Relaxed structures from a DFT study of interstitial H in amorphous InGaZnO4 of low density (5.24 g/cm³)

They can include metastable forms and reference structures, such as a clean host or a free molecule. Learned potentials proposed many of the starting structures, and made any amorphous part.

A periodic cell (Ga24HIn24O96Zn24, charge +1), relaxed in r2SCAN:
169
Lattice="13.4297 0 0 0 13.4297 0 0 0 13.4297" pbc="T T T"
In 11.551 0.202 0.001
Zn 4.198 5.933 0.08
In 7.591 5.119 0.214
O 8.859 9.72 0.224
O 5.319 10.166 0.238
O 7.011 1.802 0.416
O 12.544 2.321 0.696
O 11.401 7.972 0.721
O 10.01 1.423 0.999
Ga 9.621 11.206 1.097
O 1.829 3.017 1.44
O 2.276 0.067 1.452
O 8.648 6.356 1.457
In 9.554 8.154 1.559
Ga 4.665 11.114 1.602
O 5.155 12.943 1.648
O 12.671 13.058 1.628
In 13.274 8.078 1.708
O 3.676 5.264 1.776
H 2.43 11.634 1.897
In 0.629 1.22 2.012
O 2.911 10.789 2.039
Ga 6.581 2.469 2.125
O 7.447 4.037 2.065
Ga 3.483 3.478 2.174
O 8.587 12.205 2.223
In 11.232 2.758 2.279
O 10.738 10.463 2.344
O 1.747 7.746 2.499
Zn 9.36 0.458 2.569
O 4.816 2.291 2.701
Zn 3.7 0.489 2.77
Zn 12.432 11.504 2.786
Zn 8.861 5.061 2.942
O 5.969 10.728 2.878
O 10.798 4.624 2.95
O 0.034 9.824 2.96
O 7.571 1.22 3.072
In 6.717 12.687 3.074
O 12.101 7.272 3.332
Zn 2.006 9.522 3.295
In 2.451 6.026 3.355
O 8.702 8.547 3.406
O 12.889 2.207 3.604
O 0.501 4.958 3.641
O 1.951 1.551 3.82
O 10.285 1.511 3.858
Ga 12.138 5.513 3.881
Zn 9.665 10.227 3.919
O 3.008 3.971 3.975
Ga 1.177 3.254 4.197
Ga 6.591 9.756 4.269
O 3.398 12.749 4.341
O 6.218 8 4.503
O 12.228 12.628 4.456
Ga 11.875 0.979 4.681
O 8.13 5.563 4.67
Ga 7.971 7.37 4.672
In 12.666 8.682 4.747
Zn 8.038 1.34 4.938
O 8.052 10.731 4.989
Zn 4.468 3.27 5.108
O 3.403 6.646 5.077
O 2.926 9.435 5.066
O 6.571 13.169 5.097
Ga 2.616 0.654 5.336
O 11.014 9.84 5.324
Zn 3.68 11.234 5.424
O 6.529 2.632 5.496
Zn 4.523 8.237 5.466
O 11.913 5.525 5.706
O 5.466 10.41 5.691
O 0.343 10.197 5.785
O 4.077 1.58 5.985
O 1.051 3.536 6.007
O 0.559 7.535 5.975
In 7.537 4.276 6.232
O 8.662 8.015 6.24
In 12.212 11.507 6.205
Ga 6.786 11.628 6.226
Ga 1.631 9.047 6.395
Ga 5.776 1.02 6.482
O 11.842 1.42 6.472
O 1.349 0.579 6.623
In 0.391 5.468 6.567
O 8.526 0.855 6.674
O 4.743 4.472 6.69
Ga 3.593 5.902 6.724
In 9.464 9.906 6.811
O 9.421 3.721 6.888
Zn 10.051 1.956 7.132
Zn 10.953 4.772 7.206
O 10.363 11.785 7.194
O 3.075 11.658 7.329
In 0.169 2.26 7.351
O 4.605 7.419 7.389
O 5.848 12.756 7.422
O 7.818 10.95 7.737
O 2.1 5.728 7.763
O 7.248 5.652 7.756
In 8.917 6.983 8.003
O 12.717 4.14 8.081
O 2.12 8.893 8.13
O 12.996 11.896 8.08
In 8.846 12.858 8.127
O 5.84 1.814 8.219
In 1.461 12.664 8.242
Zn 4.848 3.42 8.273
Ga 4.628 11.683 8.27
Ga 6.02 6.841 8.4
O 9.986 8.821 8.523
Zn 11.957 13.386 8.529
O 10.527 5.972 8.782
Zn 1.356 7.237 8.812
O 5.292 10.062 8.821
O 10.325 0.825 8.864
O 0.145 1.061 9.033
O 7.4 7.935 9.137
In 3.809 8.676 9.357
O 13.114 6.827 9.522
Ga 5.911 0.652 9.639
In 11.373 7.849 9.583
In 7.254 9.988 9.609
O 7.522 13.154 9.726
O 4.564 12.732 9.799
O 4.291 3.961 9.941
In 12.418 4.902 10.024
O 5.168 6.884 10.047
O 1.744 12.545 10.327
O 2.519 7.267 10.387
Zn 3.584 5.65 10.454
Zn 10.447 1.663 10.552
O 10.827 3.583 10.815
O 8.749 10.98 10.775
Zn 0.57 0.682 10.862
Zn 6.916 7.158 11.043
Ga 3.34 11.949 11.001
O 3.554 10.078 11.082
O 5.843 1.529 11.24
O 11.408 8.928 11.363
Ga 8.289 12.723 11.368
O 6.429 9.052 11.538
O 12.088 0.965 11.581
O 0.081 4.096 11.615
Ga 9.787 4.953 11.613
O 11.261 6.123 11.564
O 8.28 6.012 11.703
O 9.14 0.901 11.792
In 4.845 3.304 11.838
Zn 10.149 10.233 11.897
O 3.112 4.78 12.238
Zn 1.977 7.554 12.208
O 1.499 1.529 12.295
Zn 12.235 2.853 12.27
Ga 4.654 9.178 12.296
Ga 11.989 7.561 12.481
O 3.804 12.721 12.588
O 7.098 12.295 12.676
O 5.75 4.938 12.812
In 1.605 3.567 12.872
O 3.772 7.715 12.905
In 5.667 0.357 13.043
O 9.141 3.787 12.966
Zn 7.138 10.342 12.956
O 10.409 11.908 13.02
O 0.325 7.591 13.064
Ga 8.712 2.009 13.203
Ga 2.803 0.701 13.25
O 4.137 2.002 13.371

A periodic cell (Ga24HIn24O96Zn24, charge +1), relaxed in HSE06:
169
Lattice="13.4297 0 0 0 13.4297 0 0 0 13.4297" pbc="T T T"
In 11.569 0.196 0.018
Zn 4.199 5.929 0.1
In 7.591 5.098 0.184
O 8.858 9.732 0.238
O 5.329 10.157 0.245
O 7.029 1.772 0.418
O 12.563 2.331 0.722
O 11.38 7.959 0.742
O 10.033 1.443 0.973
Ga 9.629 11.212 1.109
O 2.278 0.08 1.443
O 1.853 3.011 1.424
O 8.626 6.343 1.42
In 9.51 8.135 1.516
Ga 4.678 11.111 1.602
O 5.163 12.938 1.648
O 12.699 13.07 1.63
In 13.257 8.08 1.723
O 3.671 5.271 1.801
H 2.442 11.627 1.886
In 0.645 1.232 2.015
O 7.454 4.023 2.032
O 2.923 10.789 2.033
Ga 6.579 2.464 2.107
Ga 3.48 3.488 2.196
O 8.563 12.249 2.162
In 11.258 2.754 2.295
O 10.736 10.518 2.376
Zn 9.341 0.497 2.537
O 1.731 7.733 2.496
O 4.816 2.294 2.669
Zn 3.7 0.482 2.767
Zn 12.442 11.517 2.798
Zn 8.857 5.059 2.919
O 5.974 10.737 2.883
O 10.805 4.613 2.953
O 0.03 9.813 2.966
O 7.561 1.231 3.081
In 6.727 12.69 3.063
Zn 2.006 9.511 3.279
In 2.43 6.022 3.356
O 12.13 7.262 3.352
O 8.745 8.503 3.39
O 12.906 2.199 3.613
O 0.499 4.944 3.63
O 10.322 1.496 3.827
O 1.951 1.56 3.825
Ga 12.141 5.504 3.891
Zn 9.681 10.172 3.935
O 2.999 3.971 3.985
Ga 1.171 3.255 4.214
Ga 6.571 9.774 4.285
O 3.38 12.747 4.346
O 6.227 8.015 4.492
O 12.254 12.622 4.487
Ga 11.889 0.97 4.681
O 8.123 5.565 4.653
Ga 7.974 7.373 4.664
In 12.671 8.672 4.757
Zn 7.997 1.334 4.952
O 8.053 10.717 4.984
Zn 4.444 3.295 5.149
O 3.384 6.626 5.073
O 2.92 9.425 5.067
O 6.572 13.167 5.086
Ga 2.612 0.657 5.332
Zn 4.513 8.207 5.439
O 11.021 9.814 5.351
Zn 3.667 11.23 5.435
O 6.536 2.646 5.539
O 11.918 5.507 5.715
O 5.466 10.43 5.695
O 0.336 10.175 5.796
O 4.081 1.576 5.964
O 1.033 3.549 6.02
O 0.552 7.525 5.984
In 7.575 4.283 6.223
O 8.665 8.017 6.232
In 12.213 11.484 6.214
Ga 6.797 11.635 6.219
Ga 1.628 9.031 6.398
Ga 5.758 1.02 6.49
O 11.859 1.429 6.467
In 0.372 5.47 6.598
O 1.382 0.608 6.651
O 8.566 0.817 6.654
O 4.688 4.475 6.725
Ga 3.561 5.912 6.734
In 9.472 9.896 6.829
O 9.431 3.712 6.888
Zn 10.06 1.943 7.128
Zn 10.954 4.776 7.233
O 10.378 11.754 7.221
O 3.08 11.667 7.342
In 0.171 2.263 7.355
O 4.595 7.418 7.368
O 5.847 12.756 7.407
O 7.235 5.669 7.721
O 7.824 10.954 7.734
O 2.074 5.749 7.774
In 8.898 6.993 7.992
O 12.717 4.134 8.106
O 2.127 8.891 8.131
O 13.016 11.911 8.06
In 8.867 12.851 8.12
O 5.81 1.804 8.223
In 1.47 12.671 8.24
Zn 4.822 3.413 8.294
Ga 4.636 11.687 8.267
Ga 6.006 6.848 8.375
O 9.989 8.798 8.522
Zn 11.974 13.394 8.522
O 10.47 5.966 8.794
Zn 1.341 7.256 8.842
O 5.285 10.066 8.832
O 10.333 0.815 8.868
O 0.147 1.074 9.035
O 7.384 7.942 9.116
In 3.8 8.685 9.364
O 13.075 6.805 9.473
Ga 5.912 0.654 9.642
In 11.333 7.807 9.612
In 7.245 9.986 9.599
O 7.529 13.167 9.696
O 4.576 12.727 9.798
O 4.281 3.966 9.963
In 12.445 4.889 10.046
O 5.156 6.896 10.02
O 1.757 12.546 10.315
O 2.51 7.289 10.406
Zn 3.584 5.665 10.482
Zn 10.462 1.656 10.558
O 10.847 3.588 10.818
O 8.729 10.982 10.772
Zn 0.58 0.682 10.862
Zn 6.912 7.164 11.02
Ga 3.347 11.949 10.998
O 3.563 10.079 11.088
O 5.859 1.535 11.236
Ga 8.263 12.732 11.34
O 11.389 8.92 11.363
O 6.427 9.052 11.53
O 12.096 0.97 11.61
O 0.084 4.11 11.649
Ga 9.783 4.955 11.582
O 11.257 6.138 11.558
O 8.274 6.004 11.676
O 9.138 0.885 11.78
In 4.852 3.303 11.836
Zn 10.165 10.27 11.885
Zn 1.974 7.598 12.232
O 1.519 1.542 12.282
Zn 12.244 2.855 12.297
O 3.114 4.782 12.255
Ga 4.662 9.179 12.304
Ga 11.973 7.575 12.499
O 7.07 12.297 12.633
O 3.803 12.727 12.578
O 5.748 4.928 12.813
In 1.621 3.564 12.869
O 9.114 3.777 12.913
O 3.778 7.719 12.912
Zn 7.141 10.35 12.942
In 5.665 0.361 13.033
O 10.449 11.897 13.043
O 0.306 7.633 13.078
Ga 2.81 0.706 13.245
Ga 8.717 2 13.185
O 4.155 1.988 13.338

A periodic cell (Ga24HIn24O96Zn24, net moment 1 μB), relaxed in r2SCAN:
169
Lattice="13.4297 0 0 0 13.4297 0 0 0 13.4297" pbc="T T T"
In 11.405 0.323 0.02
In 7.891 5.198 0.08
Zn 4.355 5.994 0.131
O 4.016 2.298 0.226
O 9.068 9.694 0.18
O 6.937 1.975 0.287
O 5.52 10.213 0.405
O 11.461 7.596 0.742
O 12.225 2.375 0.772
O 9.746 1.366 1.088
Ga 9.989 11.113 1.084
O 1.806 0.129 1.266
O 1.706 3.039 1.483
O 8.557 6.499 1.501
In 9.716 8.18 1.628
O 4.832 13.091 1.619
O 3.606 5.174 1.658
Ga 4.778 11.189 1.726
O 12.404 13.107 1.714
In 13.261 8.031 1.772
O 8.107 3.812 1.877
In 0.345 1.375 2.05
Ga 3.548 3.337 2.001
Ga 6.787 2.58 2.074
O 3.09 10.647 2.147
O 11.111 10.163 2.193
In 10.82 2.727 2.392
O 1.769 7.617 2.429
Zn 8.945 0.218 2.519
O 9.036 11.806 2.461
Zn 2.336 12.35 2.594
O 5.124 2.729 2.83
Zn 12.588 11.456 2.776
O 7.284 1.076 3.015
Zn 8.859 5.23 2.985
O 10.732 4.641 3.109
O 0.186 9.728 3.052
O 5.946 11.284 3.129
Zn 2.189 9.337 3.234
H 0.75 12.047 3.245
In 2.451 5.883 3.28
O 12.104 7.248 3.423
O 8.872 8.639 3.441
In 5.458 0.025 3.603
O 12.512 2.17 3.602
O 0.455 4.915 3.645
Zn 9.696 10.459 3.82
O 1.61 1.506 3.929
O 3.003 3.845 3.88
O 9.939 1.334 3.97
Ga 12.121 5.481 3.994
Ga 1.215 3.298 4.243
O 6.217 8.288 4.322
Ga 6.552 10.083 4.311
O 3.325 12.658 4.288
O 12.087 12.563 4.494
O 7.95 5.72 4.614
Ga 7.922 7.563 4.615
Ga 11.65 0.901 4.68
Zn 4.708 3.235 4.838
In 12.658 8.686 4.809
Zn 8.182 1.281 4.913
O 3.482 6.549 4.945
O 2.955 9.375 5.114
Ga 2.692 0.742 5.223
O 8.1 10.742 5.172
O 6.716 13.251 5.245
Zn 4.56 8.168 5.335
O 10.986 9.888 5.285
O 4.453 1.348 5.425
O 6.753 2.66 5.513
Zn 3.628 11.18 5.524
O 11.888 5.561 5.839
O 5.466 10.568 5.819
O 0.328 10.165 5.896
O 1.023 3.622 6.037
O 0.62 7.518 5.97
In 7.549 4.407 6.214
O 8.504 8.032 6.287
In 12.176 11.473 6.257
Ga 6.858 11.7 6.348
Ga 1.653 9.021 6.442
O 11.768 1.383 6.488
Ga 6.077 1.104 6.595
O 4.773 4.359 6.557
Ga 3.662 5.838 6.615
O 1.676 0.763 6.733
In 0.368 5.532 6.722
In 9.438 9.893 6.792
O 8.353 0.892 6.89
O 9.415 3.764 6.893
Zn 9.952 1.967 7.207
O 4.686 7.359 7.21
In 0.17 2.232 7.271
Zn 10.968 4.712 7.343
O 10.358 11.762 7.302
O 3.072 11.666 7.382
O 5.909 12.81 7.562
O 2.22 5.72 7.754
O 7.203 5.681 7.828
O 7.849 10.964 7.867
In 8.914 6.974 8.005
O 13.061 12.02 8.031
O 12.71 4.052 8.112
O 2.175 8.891 8.184
O 5.719 1.862 8.28
Zn 4.952 3.597 8.292
O 10.236 8.625 8.311
Ga 4.642 11.722 8.291
In 1.517 12.772 8.284
In 8.863 12.85 8.278
Ga 6.031 7.006 8.365
Zn 11.975 0.034 8.495
Zn 1.466 7.211 8.845
O 10.34 0.86 8.919
O 5.263 10.102 8.9
O 0.176 1.123 9.031
O 13.095 6.649 9.019
O 10.239 5.787 9.105
O 7.453 8.043 9.131
In 3.764 8.808 9.543
In 11.412 7.69 9.638
Ga 5.849 0.69 9.71
In 7.218 10.08 9.699
O 4.525 12.758 9.833
O 7.502 13.261 9.858
O 4.605 4.156 10.005
O 5.174 7.105 10.025
In 12.697 4.821 10.05
O 1.719 12.585 10.376
Zn 3.714 5.767 10.498
O 2.495 7.314 10.49
Zn 10.587 1.712 10.591
O 11.034 3.621 10.748
O 8.808 11.071 10.758
Zn 0.604 0.778 10.902
Zn 6.984 7.284 11.018
Ga 9.863 5.094 11.09
Ga 3.319 12.063 11.085
O 5.655 1.516 11.346
O 11.481 8.933 11.336
O 3.606 10.187 11.265
O 11.472 6.213 11.38
Ga 8.349 12.782 11.45
O 8.435 6.188 11.592
O 6.52 9.161 11.614
O 12.184 1.084 11.662
O 0.16 4.24 11.802
Zn 10.208 10.252 11.83
O 9.275 0.924 11.85
In 4.967 3.399 11.952
O 1.704 1.705 12.163
O 3.266 4.865 12.227
Zn 12.241 3.009 12.392
Zn 2.103 7.669 12.365
Ga 4.783 9.307 12.44
Ga 12.086 7.589 12.481
O 9.159 3.815 12.562
O 3.792 12.909 12.624
O 7.189 12.354 12.789
In 1.769 3.666 12.927
O 5.935 5.006 12.924
O 3.925 7.783 12.947
O 10.499 11.919 12.951
Ga 8.69 2.132 13.15
O 0.4 7.764 13.084
Zn 7.325 10.399 13.119
In 5.687 0.346 13.186
Ga 2.797 0.854 13.367

A periodic cell (Ga24HIn24O96Zn24, net moment 1 μB), relaxed in HSE06:
169
Lattice="13.4297 0 0 0 13.4297 0 0 0 13.4297" pbc="T T T"
In 7.841 5.131 0.035
Zn 4.377 5.984 0.142
O 4.049 2.255 0.223
O 6.948 1.886 0.319
O 9.087 9.713 0.285
O 5.569 10.159 0.407
O 12.256 2.524 0.789
O 11.457 7.631 0.761
O 9.774 1.406 1.085
Ga 10.159 11.026 1.067
O 1.774 0.178 1.249
O 1.753 3.074 1.451
O 8.466 6.433 1.465
In 9.627 8.06 1.539
O 3.768 5.124 1.712
Ga 4.872 11.117 1.747
O 4.796 13.031 1.66
O 12.376 13.361 1.719
In 13.344 7.686 1.776
O 8.025 3.801 1.856
Ga 3.592 3.294 1.987
In 0.369 1.487 2.059
Ga 6.77 2.529 2.077
O 11.375 10.277 2.237
O 3.159 10.662 2.178
In 10.872 2.747 2.383
O 1.89 7.517 2.38
Zn 2.652 12.501 2.449
Zn 8.979 0.277 2.522
O 9.493 11.922 2.544
H 12.887 9.991 2.584
O 5.107 2.579 2.844
O 7.314 1.045 3.032
Zn 8.812 5.178 2.969
O 0.208 9.462 2.97
Zn 11.789 12.064 2.951
O 10.707 4.638 3.112
Zn 2.279 9.267 3.14
O 6.082 11.28 3.094
In 2.555 5.82 3.281
O 12.142 7.161 3.438
O 8.932 8.589 3.391
In 5.478 0.039 3.623
O 0.486 4.908 3.629
O 12.549 2.286 3.66
Zn 9.674 10.368 3.848
O 1.615 1.515 3.942
O 3.029 3.81 3.88
O 9.969 1.421 4.004
Ga 12.129 5.403 4.015
Ga 1.23 3.307 4.273
O 6.256 8.287 4.337
Ga 6.558 10.079 4.331
O 3.348 12.684 4.283
O 7.952 5.717 4.611
Ga 7.96 7.554 4.612
O 12.122 12.775 4.668
Ga 11.658 1.113 4.809
In 12.636 8.623 4.815
Zn 8.199 1.309 4.939
Zn 4.708 3.22 4.874
O 3.492 6.536 4.957
O 2.956 9.365 5.076
Ga 2.7 0.751 5.237
O 8.116 10.722 5.173
Zn 4.569 8.15 5.329
O 11.014 9.889 5.283
O 6.731 13.258 5.255
O 4.461 1.343 5.464
O 6.761 2.677 5.537
Zn 3.608 11.179 5.511
O 11.914 5.533 5.847
O 0.321 10.161 5.808
O 5.467 10.594 5.792
O 0.599 7.533 5.994
O 1.056 3.657 6.059
In 7.572 4.42 6.222
O 8.608 8.03 6.254
In 12.2 11.459 6.272
Ga 1.649 9.038 6.409
Ga 6.859 11.71 6.351
Ga 6.079 1.107 6.609
O 11.78 1.535 6.601
O 4.732 4.353 6.583
Ga 3.655 5.845 6.634
In 0.378 5.551 6.742
O 1.701 0.807 6.758
In 9.458 9.909 6.812
O 8.364 0.898 6.907
O 9.413 3.801 6.939
O 4.687 7.365 7.199
Zn 9.909 2.016 7.317
In 0.232 2.3 7.333
O 10.376 11.762 7.303
Zn 10.987 4.732 7.371
O 3.07 11.699 7.368
O 5.902 12.81 7.556
O 7.205 5.714 7.801
O 2.212 5.765 7.766
O 7.858 10.981 7.861
In 8.903 7.007 8.011
O 13.079 12.061 8.01
O 12.753 4.107 8.147
O 2.185 8.929 8.15
O 5.716 1.858 8.29
Zn 4.88 3.558 8.301
Ga 4.63 11.739 8.29
In 1.527 12.802 8.29
In 8.878 12.854 8.275
Ga 6.016 7.005 8.359
O 10.187 8.68 8.376
Zn 11.995 0.097 8.46
Zn 1.448 7.269 8.839
O 5.256 10.122 8.9
O 10.332 0.849 8.955
O 0.194 1.145 9.039
O 13.081 6.709 9.041
O 10.233 5.834 9.097
O 7.427 8.057 9.109
In 3.757 8.83 9.535
In 11.411 7.741 9.644
Ga 5.834 0.696 9.719
In 7.218 10.081 9.684
O 4.51 12.767 9.833
O 7.495 13.281 9.838
O 4.48 4.118 10.004
O 5.157 7.102 10.009
In 12.688 4.889 10.066
O 1.715 12.6 10.375
Zn 3.684 5.778 10.497
O 2.492 7.356 10.476
Zn 10.57 1.744 10.609
O 11.01 3.67 10.732
O 8.796 11.093 10.785
Zn 0.598 0.81 10.908
Ga 9.843 5.14 11.044
Zn 6.965 7.287 11.002
Ga 3.309 12.066 11.088
O 11.547 8.98 11.342
O 3.624 10.196 11.269
O 5.647 1.518 11.353
O 11.429 6.271 11.378
Ga 8.291 12.806 11.435
O 8.402 6.173 11.587
O 6.533 9.171 11.596
O 12.182 1.161 11.678
Zn 10.336 10.383 11.715
O 0.119 4.314 11.819
O 9.289 0.885 11.882
In 4.899 3.385 11.926
O 1.72 1.777 12.121
O 3.226 4.9 12.256
Zn 12.165 3.113 12.406
Zn 2.115 7.625 12.362
Ga 4.796 9.296 12.434
O 9.127 3.78 12.541
Ga 12.082 7.614 12.494
O 3.753 12.929 12.627
O 7.153 12.358 12.783
In 1.711 3.717 12.911
O 5.908 4.966 12.857
O 3.937 7.779 12.953
O 10.658 11.89 12.973
O 0.403 7.606 13.103
Zn 7.362 10.398 13.076
In 5.637 0.343 13.191
Ga 8.675 2.116 13.154
Ga 2.755 0.894 13.331
In 11.391 0.386 13.418

A periodic cell (Ga24HIn24O96Zn24, charge -1), relaxed in r2SCAN:
169
Lattice="13.4297 0 0 0 13.4297 0 0 0 13.4297" pbc="T T T"
In 11.495 0.271 0.069
In 7.877 5.15 0.071
Zn 4.348 6.006 0.1
O 9.055 9.672 0.105
O 4.029 2.333 0.208
O 6.965 1.928 0.284
O 5.509 10.171 0.365
O 11.415 7.305 0.717
O 12.286 2.385 0.787
O 9.812 1.335 1.083
Ga 10.14 10.964 1.058
O 1.926 0.177 1.348
O 1.739 3.104 1.505
O 8.481 6.459 1.513
O 4.914 13.038 1.513
In 9.687 8.102 1.591
O 3.67 5.218 1.675
Ga 4.765 11.153 1.677
In 13.083 8.16 1.775
O 12.518 13.123 1.756
O 8.079 3.781 1.877
Ga 3.58 3.375 2.015
In 0.425 1.404 2.093
Ga 6.791 2.518 2.073
O 11.049 9.724 2.056
O 3.106 10.678 2.206
In 10.874 2.717 2.392
O 1.645 7.657 2.408
Zn 9.069 0.168 2.547
O 9.313 11.766 2.461
Zn 2.279 12.341 2.736
O 5.122 2.648 2.845
O 7.359 1.005 2.974
Zn 8.844 5.187 2.989
O 6.038 11.22 3.019
Zn 12.964 11.714 3.041
O 10.727 4.628 3.118
O 0.119 9.796 3.088
In 2.439 5.966 3.24
Zn 2.105 9.367 3.213
O 8.758 8.626 3.414
O 12.057 7.254 3.458
In 5.562 13.337 3.461
O 12.529 2.153 3.627
O 0.469 4.945 3.678
H 1.016 12.262 3.734
Zn 9.755 10.354 3.783
O 1.684 1.609 3.94
O 3.056 3.948 3.884
O 9.936 1.369 3.973
Ga 12.118 5.49 3.993
Ga 1.29 3.377 4.285
O 6.168 8.283 4.332
Ga 6.594 10.06 4.276
O 3.565 12.815 4.303
O 7.918 5.69 4.613
Ga 7.864 7.53 4.6
O 11.978 12.578 4.575
Ga 11.628 0.929 4.717
In 12.65 8.704 4.81
Zn 8.15 1.278 4.912
Zn 4.69 3.275 4.861
O 3.438 6.628 4.945
O 2.909 9.451 5.111
Ga 2.706 0.788 5.245
O 8.094 10.795 5.152
O 6.592 13.318 5.24
Zn 4.514 8.254 5.341
O 10.954 9.865 5.287
O 6.721 2.645 5.501
Zn 3.637 11.246 5.476
O 4.254 1.609 5.803
O 11.888 5.533 5.843
O 5.464 10.592 5.753
O 0.277 10.184 5.943
O 0.607 7.544 5.988
O 1.083 3.654 6.084
In 7.488 4.397 6.226
O 8.434 8.017 6.279
In 12.126 11.47 6.312
Ga 6.832 11.74 6.315
Ga 1.631 9.061 6.447
O 11.754 1.427 6.516
O 1.531 0.668 6.645
Ga 5.918 1.138 6.581
O 4.838 4.471 6.56
Ga 3.658 5.903 6.605
In 0.362 5.557 6.742
O 8.448 0.803 6.81
In 9.384 9.868 6.768
O 9.366 3.761 6.906
Zn 9.933 1.966 7.214
O 4.664 7.433 7.227
In 0.174 2.236 7.253
Zn 10.949 4.681 7.324
O 3.067 11.684 7.354
O 10.341 11.668 7.375
O 5.881 12.84 7.551
O 7.182 5.679 7.842
O 2.23 5.764 7.76
O 7.797 10.964 7.838
In 8.901 6.947 7.984
O 12.693 4.036 8.102
O 13.019 12.026 8.089
O 2.144 8.929 8.193
O 5.804 1.918 8.293
Zn 4.937 3.614 8.264
O 10.239 8.574 8.257
Ga 4.629 11.731 8.277
In 1.491 12.756 8.261
In 8.873 12.822 8.268
Ga 6.02 7.019 8.354
Zn 11.992 0.08 8.546
Zn 1.44 7.244 8.85
O 10.328 0.851 8.938
O 5.249 10.111 8.883
O 0.203 1.153 9.039
O 13.086 6.623 8.985
O 10.216 5.755 9.095
O 7.453 8.037 9.124
In 3.757 8.801 9.514
In 11.393 7.652 9.618
Ga 5.858 0.704 9.682
In 7.21 10.076 9.678
O 4.521 12.778 9.812
O 7.497 13.258 9.824
O 4.519 4.141 9.977
In 12.699 4.787 10.038
O 5.159 7.093 10.014
O 1.714 12.58 10.353
Zn 3.668 5.775 10.485
O 2.467 7.336 10.496
Zn 10.591 1.676 10.624
O 8.836 11.081 10.692
O 11.036 3.584 10.75
Zn 0.626 0.779 10.907
Zn 6.989 7.259 11.005
Ga 9.865 5.06 11.076
Ga 3.316 12.069 11.059
O 3.6 10.191 11.233
O 5.67 1.534 11.318
O 11.485 6.165 11.337
O 11.425 8.867 11.328
Ga 8.341 12.765 11.402
O 8.435 6.152 11.585
O 6.515 9.143 11.575
O 12.2 1.057 11.684
O 0.173 4.209 11.784
Zn 10.196 10.236 11.798
O 9.274 0.876 11.854
In 4.939 3.407 11.92
O 1.713 1.686 12.19
O 3.246 4.878 12.223
Zn 12.25 2.99 12.402
Zn 2.049 7.733 12.375
Ga 4.775 9.289 12.391
Ga 12.052 7.53 12.482
O 9.162 3.776 12.565
O 3.799 12.92 12.584
O 7.184 12.31 12.726
In 1.773 3.651 12.932
O 5.928 5.016 12.868
O 3.888 7.791 12.923
O 10.661 11.835 12.969
In 5.715 0.327 13.112
O 0.342 7.891 13.076
Zn 7.322 10.372 13.115
Ga 8.724 2.086 13.166
Ga 2.835 0.852 13.391
